Relaxed structures: Fm-3m Cu(111) on Fd-3m LuRh2(111)

13 cells of Cu(111) on 3 of LuRh2(111), with [3-41] along [1-21]; the film is strained by −0.5% and −0.5% in the plane and +0.3% along its normal. The learned potential PET-MAD placed the film on the substrate, for up to three pairs of terminations. DFT then relaxed up to 6 Å on each side of the interface, with the rest of the substrate held and the rest of the film rigid, and the same atoms of each slab alone.

The interface (Cu78Lu18Rh36), relaxed in r2SCAN+rVV10:
132
Lattice="0 9.0502 0 -7.8377 -4.5251 0 0 0 38.4" pbc="T T F"
Lu -2.616 1.504 7.535
Lu -5.229 6.029 7.535
Lu -0.003 6.029 7.535
Rh -5.231 -0.006 7.831
Rh -2.618 4.519 7.831
Rh -0.005 9.044 7.831
Lu -7.837 -1.515 8.634
Lu -5.224 3.01 8.634
Lu -2.612 7.535 8.634
Rh -6.544 -3.778 10.02
Rh -5.22 -1.496 10.021
Rh -6.519 0.742 10.024
Rh -3.932 0.747 10.02
Rh -1.294 0.742 10.024
Rh -7.832 3.03 10.021
Rh -2.607 3.03 10.021
Rh -3.907 5.267 10.024
Rh -1.319 5.272 10.02
Lu -2.613 -1.509 11.728
Lu -5.225 3.016 11.728
Lu 0 3.016 11.728
Rh -5.225 -3.016 12.144
Rh -2.612 1.51 12.144
Rh 0 6.035 12.144
Lu -5.225 0 12.706
Lu 0 0 12.706
Lu -2.613 4.525 12.706
Rh -6.505 -2.279 14.309
Rh -3.929 -2.264 14.295
Rh -7.83 0.016 14.288
Rh -2.604 0.016 14.285
Rh -6.539 2.26 14.279
Rh -3.888 2.251 14.31
Rh -1.311 2.26 14.285
Rh -5.216 4.538 14.277
Rh -1.28 6.776 14.308
Lu -7.827 -4.515 15.889
Lu -5.217 0.014 15.903
Lu -2.606 4.535 15.895
Rh -7.818 -1.499 16.374
Rh -2.597 -1.489 16.379
Rh -5.238 3.016 16.367
Lu -5.183 -2.965 17.261
Lu -7.815 1.474 17.277
Lu -2.639 1.527 17.264
Rh -3.884 -0.677 18.444
Rh -1.265 -0.702 18.437
Rh -1.392 3.692 18.393
Rh -6.564 3.808 18.42
Rh -3.962 3.891 18.4
Rh -2.479 6.038 18.427
Rh -7.806 -3.012 18.465
Rh -6.492 -0.768 18.458
Rh -5.254 1.54 18.461
Cu -5.368 5.267 20.385
Cu -0.531 6.74 20.42
Cu -1.683 1.821 20.45
Cu -7.765 -4.455 20.605
Cu -6.53 0.509 20.632
Cu -4.065 1.096 20.624
Cu -5.855 2.855 20.644
Cu -7.167 -1.952 20.66
Cu -4.818 -1.347 20.654
Cu -2.396 -0.656 20.66
Cu -3.418 3.526 20.74
Cu -1.09 4.373 20.724
Cu -3.022 5.971 20.782
Cu -6.728 -3.398 22.631
Cu -1.31 0.432 22.642
Cu -7.328 3.21 22.634
Cu -6.157 -0.945 22.703
Cu -3.726 -0.283 22.702
Cu -5.5 1.49 22.697
Cu -3.088 2.139 22.69
Cu -0.725 2.866 22.68
Cu -4.914 3.936 22.672
Cu -0.082 5.344 22.69
Cu -4.369 6.351 22.716
Cu -1.889 7.042 22.689
Cu -2.505 4.612 22.771
Cu -7.555 -0.617 24.748
Cu -5.135 0.073 24.749
Cu -0.31 1.462 24.727
Cu -4.522 2.514 24.746
Cu -6.342 4.253 24.725
Cu -0.904 8.085 24.731
Cu -5.753 -2.362 24.758
Cu -3.324 -1.671 24.751
Cu -2.716 0.762 24.753
Cu -6.936 1.824 24.75
Cu -2.118 3.196 24.766
Cu -3.937 4.95 24.765
Cu -1.507 5.652 24.767
Cu -7.764 -4.454 26.809
Cu -7.161 -2.017 26.809
Cu -4.75 -1.321 26.809
Cu -2.338 -0.625 26.809
Cu -6.558 0.419 26.809
Cu -4.147 1.116 26.809
Cu -1.735 1.812 26.809
Cu -5.955 2.856 26.809
Cu -3.544 3.552 26.809
Cu -1.132 4.248 26.809
Cu -5.352 5.293 26.809
Cu -2.941 5.989 26.809
Cu -0.529 6.685 26.809
Cu -6.75 -3.408 28.849
Cu -6.148 -0.972 28.849
Cu -3.736 -0.275 28.849
Cu -1.324 0.421 28.849
Cu -5.545 1.465 28.849
Cu -3.133 2.161 28.849
Cu -0.722 2.857 28.849
Cu -7.353 3.205 28.849
Cu -4.942 3.902 28.849
Cu -2.53 4.598 28.849
Cu -0.119 5.294 28.849
Cu -4.339 6.338 28.849
Cu -1.927 7.034 28.849
Cu -5.746 -2.364 30.885
Cu -3.335 -1.668 30.885
Cu -7.555 -0.623 30.885
Cu -5.143 0.073 30.885
Cu -2.732 0.769 30.885
Cu -0.32 1.465 30.885
Cu -6.952 1.813 30.885
Cu -4.54 2.509 30.885
Cu -2.129 3.206 30.885
Cu -6.349 4.25 30.885
Cu -3.938 4.946 30.885
Cu -1.526 5.642 30.885
Cu -0.923 8.079 30.885

The strained slab of Fm-3m Cu(111) alone (Cu78), relaxed in r2SCAN+rVV10:
78
Lattice="0 9.0502 0 -7.8377 -4.5251 0 0 0 24" pbc="T T F"
Cu -7.716 -4.416 6.867
Cu -7.113 -1.979 6.867
Cu -4.702 -1.283 6.867
Cu -2.29 -0.587 6.867
Cu -6.51 0.457 6.867
Cu -4.099 1.153 6.866
Cu -1.687 1.849 6.867
Cu -5.908 2.894 6.867
Cu -3.496 3.59 6.867
Cu -1.085 4.286 6.867
Cu -5.305 5.331 6.867
Cu -2.893 6.027 6.867
Cu -0.481 6.723 6.867
Cu -6.706 -3.377 8.91
Cu -6.103 -0.941 8.91
Cu -3.691 -0.245 8.91
Cu -1.28 0.451 8.91
Cu -5.5 1.495 8.91
Cu -3.089 2.192 8.91
Cu -0.677 2.888 8.91
Cu -7.309 3.236 8.91
Cu -4.897 3.932 8.91
Cu -2.486 4.628 8.91
Cu -0.074 5.324 8.909
Cu -4.294 6.369 8.91
Cu -1.882 7.065 8.91
Cu -5.708 -2.34 10.964
Cu -3.297 -1.644 10.963
Cu -7.517 -0.6 10.964
Cu -5.105 0.097 10.963
Cu -2.694 0.793 10.963
Cu -0.282 1.489 10.964
Cu -6.915 1.837 10.963
Cu -4.503 2.533 10.963
Cu -2.091 3.229 10.963
Cu -6.311 4.273 10.963
Cu -3.9 4.969 10.963
Cu -1.488 5.665 10.963
Cu -0.885 8.102 10.964
Cu -7.734 -4.426 13.021
Cu -7.131 -1.989 13.021
Cu -4.719 -1.293 13.021
Cu -2.308 -0.597 13.021
Cu -6.528 0.447 13.021
Cu -4.116 1.143 13.021
Cu -1.705 1.839 13.021
Cu -5.925 2.884 13.021
Cu -3.513 3.58 13.021
Cu -1.102 4.276 13.021
Cu -5.322 5.32 13.021
Cu -2.91 6.017 13.021
Cu -0.499 6.713 13.021
Cu -6.72 -3.381 15.06
Cu -6.117 -0.944 15.06
Cu -3.706 -0.248 15.06
Cu -1.294 0.448 15.06
Cu -5.514 1.493 15.06
Cu -3.103 2.189 15.06
Cu -0.691 2.885 15.06
Cu -7.323 3.233 15.06
Cu -4.912 3.929 15.06
Cu -2.5 4.625 15.06
Cu -0.088 5.322 15.06
Cu -4.309 6.366 15.06
Cu -1.897 7.062 15.06
Cu -5.716 -2.336 17.096
Cu -3.304 -1.64 17.096
Cu -7.525 -0.596 17.096
Cu -5.113 0.1 17.096
Cu -2.701 0.797 17.096
Cu -0.29 1.493 17.096
Cu -6.922 1.841 17.096
Cu -4.51 2.537 17.096
Cu -2.099 3.233 17.096
Cu -6.319 4.277 17.096
Cu -3.907 4.974 17.096
Cu -1.496 5.67 17.096
Cu -0.893 8.106 17.096

The interface (Cu78Lu18Rh36), relaxed in r2SCAN+rVV10:
132
Lattice="0 9.0502 0 -7.8377 -4.5251 0 0 0 38.4" pbc="T T F"
Rh -6.544 -3.777 7.626
Rh -5.225 -1.49 7.628
Rh -6.517 0.746 7.625
Rh -3.932 0.748 7.626
Rh -1.292 0.746 7.625
Rh -2.612 3.035 7.628
Rh -3.905 5.271 7.625
Rh -1.319 5.273 7.626
Rh 0 7.56 7.628
Lu -5.226 3.014 8.814
Lu -0.001 3.014 8.814
Lu -2.614 7.539 8.814
Rh -5.224 -3.017 9.677
Rh -2.612 1.508 9.677
Rh 0.001 6.033 9.677
Lu -5.225 -0.002 10.101
Lu -2.613 4.523 10.101
Lu 0 9.048 10.101
Rh -6.539 -2.257 11.764
Rh -3.905 -2.255 11.758
Rh -7.837 -0.011 11.76
Rh -2.611 -0.011 11.76
Rh -6.518 2.27 11.758
Rh -3.926 2.268 11.764
Rh -1.293 2.27 11.758
Rh -5.224 4.514 11.76
Rh -1.314 6.793 11.764
Lu -5.225 0 13.36
Lu 0 0 13.36
Lu -2.613 4.525 13.36
Rh -7.829 -1.513 13.883
Rh -2.621 -1.501 13.944
Rh -5.227 3.017 13.918
Lu -2.624 1.504 14.347
Lu -5.218 6.035 14.332
Lu -0.008 6.045 14.35
Rh -1.318 3.791 15.946
Rh -6.517 -0.743 15.962
Rh -5.231 1.488 16.038
Rh -0.013 1.493 15.964
Rh -6.557 3.788 16.03
Rh -3.897 3.791 16.038
Rh -3.941 -0.747 16.089
Rh -1.301 -0.733 16.081
Rh -2.608 6.02 16.078
Lu -5.237 -3.014 17.488
Lu -7.82 1.509 17.535
Lu -2.604 1.512 17.527
Rh -7.806 -4.425 18.29
Lu -7.832 -1.517 18.318
Rh -5.365 -0.019 18.303
Lu -5.213 3.029 18.322
Rh -2.492 4.425 18.278
Lu -2.619 7.534 18.427
Cu -5.071 -2.238 20.304
Cu -1.957 0.746 20.338
Cu -0.928 5.604 20.312
Cu -7.459 -3.036 20.547
Cu -4.334 0.132 20.543
Cu -6.28 1.776 20.471
Cu -3.797 2.524 20.53
Cu -1.508 3.227 20.534
Cu -5.736 4.354 20.548
Cu -3.374 5.024 20.513
Cu -0.252 7.978 20.474
Cu -6.829 -0.547 20.583
Cu -2.65 7.372 20.902
Cu -7.705 2.138 22.547
Cu -6.479 -2.011 22.585
Cu -5.854 0.452 22.615
Cu -3.422 1.119 22.593
Cu -1.049 1.834 22.567
Cu -5.274 2.866 22.55
Cu -2.878 3.564 22.612
Cu -0.439 4.245 22.569
Cu -7.09 4.594 22.608
Cu -4.679 5.332 22.584
Cu -4.115 -1.3 22.682
Cu -1.611 -0.582 22.672
Cu -2.238 5.93 22.682
Cu -7.306 0.763 24.644
Cu -6.698 3.188 24.636
Cu -6.094 -3.415 24.651
Cu -5.509 -0.973 24.673
Cu -3.08 -0.282 24.682
Cu -0.659 0.43 24.671
Cu -4.885 1.467 24.653
Cu -2.473 2.151 24.652
Cu -0.065 2.849 24.659
Cu -4.295 3.894 24.65
Cu -1.867 4.568 24.672
Cu -3.685 6.324 24.679
Cu -1.265 7.031 24.676
Cu -7.523 -3.075 26.721
Cu -5.111 -2.379 26.721
Cu -6.92 -0.638 26.721
Cu -4.508 0.058 26.721
Cu -2.097 0.754 26.721
Cu -6.317 1.798 26.721
Cu -3.905 2.494 26.721
Cu -1.494 3.19 26.721
Cu -5.714 4.235 26.721
Cu -3.303 4.931 26.721
Cu -0.891 5.627 26.721
Cu -2.7 7.367 26.721
Cu -0.288 8.064 26.721
Cu -6.509 -2.03 28.761
Cu -4.098 -1.333 28.761
Cu -1.686 -0.637 28.761
Cu -5.906 0.407 28.761
Cu -3.495 1.103 28.761
Cu -1.083 1.799 28.761
Cu -7.715 2.148 28.761
Cu -5.303 2.844 28.761
Cu -2.892 3.54 28.761
Cu -0.48 4.236 28.761
Cu -7.112 4.584 28.761
Cu -4.701 5.28 28.761
Cu -2.289 5.976 28.761
Cu -6.108 -3.422 30.797
Cu -5.505 -0.985 30.797
Cu -3.094 -0.289 30.797
Cu -0.682 0.407 30.797
Cu -7.314 0.755 30.797
Cu -4.902 1.452 30.797
Cu -2.491 2.148 30.797
Cu -0.079 2.844 30.797
Cu -6.711 3.192 30.797
Cu -4.299 3.888 30.797
Cu -1.888 4.584 30.797
Cu -3.696 6.325 30.797
Cu -1.285 7.021 30.797

The interface (Cu78Lu18Rh36), relaxed in r2SCAN+rVV10:
132
Lattice="0 9.0502 0 -7.8377 -4.5251 0 0 0 38.4" pbc="T T F"
Rh -5.217 -0.002 7.183
Rh -7.83 4.523 7.183
Rh -2.604 4.523 7.183
Lu -7.836 -1.52 7.693
Lu -5.223 3.005 7.693
Lu -2.611 7.53 7.693
Rh -5.233 -1.513 9.255
Rh -3.916 0.738 9.268
Rh -6.527 0.755 9.262
Rh -1.301 0.755 9.262
Rh -2.62 3.012 9.255
Rh -6.528 5.263 9.268
Rh -3.914 5.28 9.262
Rh -1.303 5.263 9.268
Rh -0.007 7.537 9.255
Lu -7.836 -1.516 10.855
Lu -5.224 3.009 10.855
Lu -2.611 7.534 10.855
Rh -7.835 1.505 11.395
Rh -2.61 1.505 11.395
Rh -5.223 6.03 11.395
Lu -5.224 -0.007 11.882
Lu -2.612 4.518 11.882
Lu 0.001 9.043 11.882
Rh -6.531 -2.263 13.527
Rh -3.919 -2.263 13.527
Rh -2.613 0 13.527
Rh -6.531 2.263 13.527
Rh -3.919 2.262 13.527
Rh -1.306 2.263 13.527
Rh -5.225 4.525 13.527
Rh 0 4.525 13.527
Rh -1.306 6.788 13.527
Lu -5.252 -0.017 15.085
Lu -0.008 0.013 15.084
Lu -2.65 4.523 15.086
Rh -2.656 -1.485 15.636
Rh -7.745 -1.515 15.734
Rh -5.267 2.993 15.651
Lu -2.633 1.512 16.009
Lu -0.052 6.021 16.01
Lu -5.26 6.004 16.161
Rh -4.211 -0.829 17.664
Rh -1.472 -0.621 17.738
Rh -5.455 1.405 17.727
Rh -6.665 3.768 17.676
Rh -1.336 3.792 17.67
Rh -2.729 6.009 17.7
Rh -3.963 3.655 17.777
Rh -7.824 -3.018 17.875
Rh -6.653 -0.8 18.584
Lu -2.775 1.516 18.971
Lu -0.208 6.209 18.977
Lu -5.223 5.665 19.294
Cu -2.901 -1.422 19.768
Cu -2.445 4.514 19.837
Cu -7.516 -2.681 20.609
Cu -6.847 3.68 20.728
Cu -6.008 1.304 20.82
Cu -5.458 -1.149 20.938
Cu -1.267 0.016 20.898
Cu -4.358 3.245 20.862
Cu -0.116 4.214 20.91
Cu -3.698 0.562 21.192
Cu -1.963 2.54 21.211
Cu -3.552 5.974 21.329
Cu -1.141 6.593 21.285
Cu -6.258 5.259 22.584
Cu -6.977 -1.422 22.95
Cu -5.747 2.77 22.897
Cu -7.546 1.049 23
Cu -0.87 1.371 23.01
Cu -0.241 8.037 23.027
Cu -4.583 -2.051 23.139
Cu -2.655 -0.428 23.07
Cu -5.179 0.326 23.08
Cu -3.355 2.06 23.101
Cu -1.509 3.897 23.086
Cu -3.947 4.466 23.09
Cu -2.178 6.234 23.315
Cu -5.396 4.134 25.04
Cu -7.748 -4.205 25.075
Cu -5.994 -2.492 25.073
Cu -4.131 -0.716 25.128
Cu -6.565 -0.06 25.086
Cu -2.328 1.015 25.102
Cu -4.771 1.717 25.102
Cu -7.15 2.39 25.076
Cu -0.532 2.742 25.087
Cu -2.944 3.448 25.124
Cu -1.103 5.174 25.172
Cu -3.597 5.87 25.177
Cu -1.702 7.651 25.163
Cu -7.36 -2.841 27.172
Cu -3.14 -1.796 27.172
Cu -5.551 -1.1 27.172
Cu -1.331 -0.056 27.172
Cu -3.743 0.64 27.172
Cu -6.154 1.337 27.172
Cu -1.934 2.381 27.172
Cu -4.345 3.077 27.172
Cu -6.757 3.773 27.172
Cu -0.125 4.121 27.172
Cu -2.537 4.817 27.172
Cu -4.948 5.514 27.172
Cu -0.728 6.558 27.172
Cu -4.552 -2.151 29.211
Cu -6.963 -1.455 29.211
Cu -2.743 -0.411 29.211
Cu -5.155 0.285 29.211
Cu -7.566 0.982 29.211
Cu -0.934 1.33 29.211
Cu -3.346 2.026 29.211
Cu -5.758 2.722 29.211
Cu -1.537 3.766 29.211
Cu -3.949 4.462 29.211
Cu -6.361 5.159 29.211
Cu -2.14 6.203 29.211
Cu -0.332 7.943 29.211
Cu -7.767 -4.239 31.247
Cu -5.958 -2.499 31.247
Cu -4.15 -0.758 31.247
Cu -6.561 -0.062 31.247
Cu -2.341 0.982 31.247
Cu -4.753 1.678 31.247
Cu -7.164 2.374 31.247
Cu -0.532 2.723 31.247
Cu -2.944 3.419 31.247
Cu -5.355 4.115 31.247
Cu -1.135 5.159 31.247
Cu -3.547 5.855 31.247
Cu -1.738 7.596 31.247
